Relaxed surfaces of HfZrO4 (P-1)

Miller indices refer to the conventional cell with roughly a = 5.1 Å, b = 5.2 Å, c = 5.3 Å, alpha = 90.0°, beta = 99.4°, gamma = 90.0°. A slab's termination, or an adsorbate's site, needn't be the most stable one. Unless it was free, the lattice is the bulk crystal's, which may come from another functional.

A (-111) slab (8 Hf, 32 O and 8 Zr atoms), relaxed in r2SCAN+rVV10:
48
Lattice="6.7264 0 0 -3.2371 6.5463 0 0 0 26.9346" pbc="T T F"
O 1.953 3.233 7.492
O 4.924 2.35 7.938
O 0.214 5.585 8.052
O 0.361 1.197 8.416
Zr 0.192 3.318 8.38
Hf 5.079 0.414 8.662
O 3.22 5.381 8.655
Zr 3.32 3.314 8.922
Hf -1.569 6.262 8.954
O 3.121 1.151 9.452
O -1.411 4.273 9.646
O 1.382 3.43 9.993
O 5.331 0.7 10.617
O -1.856 6.516 11.006
O 3.577 3.1 11.238
Zr 3.371 0.905 11.567
O 0.318 5.398 11.704
Hf -1.64 4.468 11.769
Hf 1.623 3.836 11.976
O -0.331 2.936 12.094
Zr -0.123 0.91 12.255
O 3.122 5.248 12.539
O 1.845 1.818 12.768
O 4.681 1.037 13.135
O -1.441 4.874 13.8
O 1.396 4.093 14.167
O 0.119 0.663 14.396
Zr 3.363 5.001 14.68
O 3.571 2.976 14.84
Hf 1.618 2.075 14.959
O 2.922 0.513 15.231
Hf 4.881 1.443 15.166
Zr -0.131 5.006 15.367
O -0.336 2.811 15.697
O 1.859 5.942 15.928
O -2.09 5.212 16.318
O 1.858 2.481 16.942
O 4.652 1.638 17.288
O 0.12 4.76 17.482
Zr -0.08 2.598 18.013
Hf 1.573 6.196 17.98
O 0.02 0.53 18.279
Hf -1.839 5.497 18.273
O 2.879 4.715 18.518
Zr 3.048 2.593 18.554
O 3.026 0.326 18.883
O -1.684 3.561 18.997
O 1.288 2.678 19.442

A (11-1) slab (8 Hf, 32 O and 8 Zr atoms), relaxed in r2SCAN+rVV10:
48
Lattice="6.7264 0 0 3.2393 6.5283 0 0 0 26.9284" pbc="T T F"
O 6.679 4.816 7.492
O 2.925 5.647 7.923
O 4.928 2.5 8.023
O 1.837 0.294 8.4
Hf 4.919 4.709 8.375
Zr 6.572 1.079 8.643
O 7.943 2.681 8.656
Zr 3.153 1.793 8.923
Hf 8.037 4.735 8.916
O 4.616 0.342 9.435
O 3.318 3.783 9.64
O 6.1 4.611 9.976
O 6.821 0.79 10.618
O 2.865 1.505 11.001
O 8.295 4.946 11.21
Hf 4.859 0.582 11.548
O 5.041 2.624 11.685
Zr 3.09 3.569 11.778
Zr 6.349 4.194 11.966
O 4.402 5.111 12.109
Hf 1.366 0.601 12.246
O 7.861 2.777 12.554
O 6.58 6.235 12.752
O 6.164 0.464 13.106
O 3.298 3.155 13.822
O 6.122 3.913 14.177
O 1.601 0.843 14.375
Hf 8.096 3.019 14.683
O 8.3 5.036 14.82
Zr 6.352 5.954 14.962
Zr 6.372 0.05 15.151
O 4.421 0.995 15.244
Hf 4.603 3.037 15.381
O 4.407 5.201 15.718
O 6.597 2.115 15.927
O 2.641 2.83 16.311
O 6.602 5.537 16.952
O 9.384 6.365 17.288
O 4.846 3.278 17.493
Zr 6.309 1.826 18.005
Hf 4.664 5.413 18.013
O 1.519 0.938 18.272
Zr 2.89 2.54 18.286
O 7.625 3.325 18.529
Hf 7.783 5.439 18.553
O 4.534 1.119 18.905
O 3.05 4.501 19.006
O 6.023 5.331 19.437

A (1-11) slab (8 Hf, 32 O and 8 Zr atoms), relaxed in r2SCAN+rVV10:
48
Lattice="7.303 0 0 3.1223 6.7104 0 0 0 25.9045" pbc="T T F"
O 1.286 2.084 7.604
O 4.215 2.787 7.873
O 6.309 0.23 7.952
O 5.894 6.099 8.13
Hf 0.968 0.386 8.574
Zr 4.55 0.803 8.603
Zr 2.29 3.327 8.783
Hf 5.62 4.08 8.898
O 3.723 4.965 9.224
O 7.674 4.081 9.264
O 2.58 1.538 9.727
O 5.566 2.223 9.864
O 7.919 6.545 10.403
O 0.426 0.506 10.596
O 5.706 4.755 10.839
O 2.27 3.788 11.012
Hf 7.722 4.768 11.342
Zr 3.791 5.25 11.455
Zr 5.837 1.243 11.623
Hf 1.954 1.707 11.721
O 7.373 2.69 12.05
O 3.944 1.701 12.223
O 9.267 5.973 12.489
O 4.85 6.666 12.698
O 4.236 4.261 13.206
O 7.121 4.954 13.415
O 2.019 2.516 13.682
O 5.893 1.527 13.854
Hf 4.01 2.51 14.184
Zr 7.429 2.974 14.281
Zr 5.294 5.676 14.45
Hf 8.666 6.159 14.563
O 3.693 0.428 14.892
O 3.379 6.171 15.066
O 5.537 3.711 15.309
O 8.469 4.382 15.501
O 7.7 1.994 16.041
O 3.383 2.678 16.178
O 5.592 0.136 16.64
O 5.363 5.962 16.681
Hf 0.343 0.137 17.006
Zr 3.673 0.889 17.122
Zr 8.717 3.414 17.301
Hf 4.995 3.83 17.33
O 3.191 4.828 17.774
O 1.748 1.43 18.031
O 6.957 3.986 17.953
O 4.677 2.132 18.301

A (110) slab (6 Hf, 24 O and 6 Zr atoms), relaxed in r2SCAN+rVV10:
36
Lattice="5.2706 0 0 -0.8069 7.2429 0 0 0 24.486" pbc="T T F"
O 1.347 5.954 7.621
O 4.107 6.04 7.574
O 3.825 3.071 7.697
Zr 0.969 0.405 7.933
O 1.126 2.497 7.903
Hf 0.074 4.331 8.086
O 2.629 0.702 9.067
Hf 2.794 6.143 9.183
Zr 2.782 2.746 9.318
O -0.028 0.286 9.588
O 1.523 4.441 9.659
O 4.171 4.512 9.769
O 3.963 2.299 11.123
O 1.319 2.228 11.185
O 2.809 6.569 11.261
Zr 0.117 3.986 11.468
Hf 0.045 0.592 11.644
O 0.162 6.034 11.807
O 1.821 4.244 12.679
Hf 2.746 2.444 12.842
Zr 1.867 6.292 13.018
O 4.444 3.709 13.225
O 1.472 0.807 13.301
O 4.098 0.736 13.363
O 3.083 5.766 14.717
O 0.46 5.837 14.827
O 2.818 2.749 14.898
Zr 0.009 0.289 15.168
Hf 4.46 4.135 15.303
O 0.161 2.334 15.419
Hf 1.91 5.947 16.4
O 1.664 0.538 16.583
Zr 1.821 2.63 16.553
O 3.429 7.208 16.789
O 3.147 4.238 16.912
O 0.636 4.325 16.865

A (001) slab (4 Hf, 16 O and 4 Zr atoms), relaxed in r2SCAN+rVV10:
24
Lattice="5.1085 0 0 0.0109 5.2082 0 0 0 25.2053" pbc="T T F"
O 1.927 1.088 7.624
O 4.254 3.655 7.887
Zr 0.682 2.37 8.5
Hf 3.09 5.023 8.745
O 4.539 1.08 9.297
O 1.531 3.904 9.624
O 1.826 1.346 10.221
O 3.885 4.205 10.613
Hf 0.357 0.212 11.107
Zr 2.655 2.827 11.433
O 4.228 1.568 11.927
O 1.107 3.927 12.357
O 1.478 1.25 12.848
O 3.465 3.609 13.278
Zr 5.039 2.35 13.772
Hf 2.228 4.965 14.098
O 3.808 0.973 14.592
O 0.759 3.831 14.985
O 1.054 1.274 15.582
O 3.155 4.097 15.908
Hf 4.604 0.155 16.46
Zr 1.903 2.807 16.705
O 3.439 1.522 17.318
O 0.658 4.089 17.581

A (11-1) slab (12 Hf, 48 O and 12 Zr atoms), relaxed in r2SCAN+rVV10 with the first 24 atoms held:
72
Lattice="6.7264 0 0 3.2393 6.5283 0 0 0 33.2326" pbc="T T F"
O 3.319 3.09 13.804
O 6.111 3.91 14.179
O 1.603 0.827 14.375
Hf 8.087 3.003 14.692
O 8.298 5.037 14.782
Zr 6.346 5.933 14.965
Zr 6.354 0.069 15.116
O 4.403 0.965 15.298
Hf 4.614 2.998 15.388
O 4.371 5.175 15.706
O 6.59 2.092 15.901
O 2.655 2.911 16.276
O 6.558 5.473 16.956
O 9.349 6.292 17.331
O 4.841 3.209 17.527
Hf 4.599 5.386 17.845
O 1.57 0.891 17.934
Zr 6.345 1.787 18.117
Zr 2.866 2.451 18.268
O 7.641 3.347 18.451
Hf 7.852 5.381 18.54
O 4.37 1.029 18.858
O 3.102 4.474 19.054
O 5.893 5.294 19.428
O 6.684 4.821 7.499
O 2.926 5.656 7.927
O 4.935 2.513 8.028
O 1.84 0.311 8.386
Hf 4.922 4.723 8.383
Zr 6.574 1.09 8.646
O 7.94 2.692 8.68
Zr 3.156 1.807 8.923
Hf 8.042 4.747 8.923
O 4.617 0.353 9.433
O 3.321 3.793 9.642
O 6.097 4.646 9.986
O 6.825 0.777 10.619
O 2.868 1.507 10.999
O 8.298 4.953 11.215
Hf 4.854 0.588 11.54
O 5.05 2.633 11.654
Zr 3.094 3.572 11.789
Zr 6.352 4.197 11.971
O 4.397 5.116 12.138
Hf 1.376 0.608 12.243
O 7.859 2.776 12.551
O 6.583 6.242 12.752
O 6.156 0.495 13.11
O 6.543 1.361 20.122
O 2.629 2.142 20.481
O 8.08 5.608 20.681
Hf 4.597 1.248 20.989
O 4.815 3.268 21.095
Zr 2.86 4.187 21.262
Zr 6.118 4.812 21.444
O 4.162 5.751 21.579
Hf 1.119 1.267 21.693
O 7.64 3.431 22.018
O 3.105 0.349 22.234
O 5.875 1.079 22.614
O 3.115 3.739 23.247
O 5.891 4.591 23.591
O 1.356 1.503 23.799
Zr 2.817 0.049 24.31
Hf 7.896 3.637 24.309
Zr 6.125 0.766 24.587
O 7.999 5.692 24.553
O 4.133 1.545 24.847
Hf 4.291 3.661 24.85
O 4.277 5.871 25.204
O 6.286 2.728 25.306
O 2.528 3.563 25.733

A (-111) slab (12 Hf, 48 O and 12 Zr atoms), relaxed in r2SCAN+rVV10 with the first 24 atoms held:
72
Lattice="6.7264 0 0 -3.2371 6.5463 0 0 0 33.2215" pbc="T T F"
O -1.415 4.95 13.787
O 1.385 4.098 14.169
O 0.116 0.684 14.395
Zr 3.36 5.015 14.699
O 3.572 2.973 14.792
Hf 1.613 2.094 14.948
Hf 4.866 1.423 15.13
O 2.907 0.544 15.286
Zr -0.119 5.049 15.379
O -0.364 2.833 15.683
O 1.856 5.966 15.91
O -2.07 5.114 16.291
O 1.823 2.556 16.93
O 4.623 1.704 17.312
O 0.117 4.837 17.539
Zr -0.128 2.621 17.842
O 0.083 0.579 17.936
Hf 1.614 6.247 18.091
Hf -1.859 5.576 18.274
O 2.908 4.697 18.429
Zr 3.119 2.655 18.523
O 2.875 0.439 18.826
O -1.632 3.573 19.053
O 1.168 2.72 19.435
O 1.955 3.233 7.501
O 4.925 2.347 7.942
O 0.215 5.576 8.054
O 0.362 1.184 8.4
Zr 0.192 3.31 8.388
Hf 5.08 0.409 8.661
O 3.215 5.374 8.673
Zr 3.322 3.307 8.931
Hf -1.569 6.253 8.952
O 3.121 1.144 9.448
O -1.412 4.268 9.651
O 1.377 3.399 10.004
O 5.333 0.714 10.615
O -1.856 6.517 11.003
O 3.578 3.096 11.244
Zr 3.364 0.901 11.557
O 0.325 5.392 11.671
Hf -1.637 4.468 11.781
Hf 1.625 3.837 11.982
O -0.338 2.933 12.126
Zr -0.117 0.903 12.25
O 3.123 5.248 12.54
O 1.846 1.812 12.766
O 4.67 1.001 13.136
O 5.047 0.123 20.086
O -2.093 5.858 20.456
O 3.357 2.422 20.682
Zr 3.108 0.221 20.971
O 0.091 4.737 21.095
Hf -1.872 3.833 21.239
Hf 1.39 3.202 21.441
O -0.572 2.278 21.55
Zr 6.352 0.223 21.665
O 2.901 4.574 21.978
O 1.609 1.153 22.219
O 4.383 0.41 22.606
O -1.624 4.272 23.217
O 1.165 3.403 23.571
O 3.359 6.527 23.774
Hf 1.323 1.418 24.269
Zr 3.158 4.364 24.291
O 3.264 2.296 24.549
Hf 4.637 0.715 24.56
Zr -0.439 4.36 24.834
O -0.608 6.487 24.821
O -0.462 2.094 25.167
O 1.555 5.323 25.279
O 4.525 4.437 25.721
